KCs3BrI3 (Pm-3m)

This crystal was derived from KTl3BrI3 (Pm-3m; itself a randomly generated crystal) by replacing Tl by Cs.

Method
VASP relaxed the cell in PBEsol, with PBE PAW potentials (K_sv, Br, I, Cs_sv), a 450 eV cutoff, Gaussian smearing of 0.02 eV. That geometry also served for the hybrid HSE06@PBE (GPAW) and r2SCAN (GPAW). A copy was also relaxed with the machine-learned potential MACE-MPA-0.

Computing times, on virtual CPUs of a shared server
Method | k-points | One run
PBEsol (VASP) | 4×4×4 | not given
r2SCAN (GPAW) | 4×4×4 | 5.5 min on 2 CPUs
HSE06@PBE (GPAW) | 2×2×2 | 53 s on 2 CPUs
MACE-MPA-0 | n/a | under 1 s on 1 CPU
One run is the wall time to compute the 8-atom cell from scratch, at fixed geometry with those k-points, plus any analysis of its bands, orbitals and charges, which differs between methods.

Spin-orbit coupling is left out of the properties listed below, though the crystal holds I. The formation energy's elemental references include the Br2 molecule and the I2 molecule.

Structure
The crystal is cubic, Pm-3m (No. 221), with a = 7.423 Å. Its sites are K 1b (1/2, 1/2, 1/2); Br 1a (0, 0, 0); I 3c (0, 1/2, 1/2); Cs 3d (0, 0, 1/2). Cs has 2 Br at 3.71 and 4 I at 3.71 Å; K has 6 I at 3.71 Å.

Properties
Property | Method and value
Band gap (eV) | PBEsol gives 3.84, HSE06@PBE gives 4.88, r2SCAN gives 4.55
Formation energy (eV/atom) | PBEsol gives −1.710, MACE-MPA-0 gives −1.711
Volume per atom (Å³) | PBEsol gives 51.13, MACE-MPA-0 gives 54.28
Bulk modulus (GPa) | PBEsol gives 11, MACE-MPA-0 gives 10
Harmonic-mean electron mass (m_e) | PBEsol gives 0.353
Long-wavelength refractive index | PBEsol gives 1.68
Shear modulus (GPa) | PBEsol gives 5, MACE-MPA-0 gives 5
Debye temperature from elasticity (K) | PBEsol gives 104, MACE-MPA-0 gives 106

In PBEsol the gap is direct; the valence edge is mainly I p. mBJ in the program VASP has no result, as it failed a test of convergence.

Stability
At 0 K, PBEsol finds a vibration that is very soft or unstable.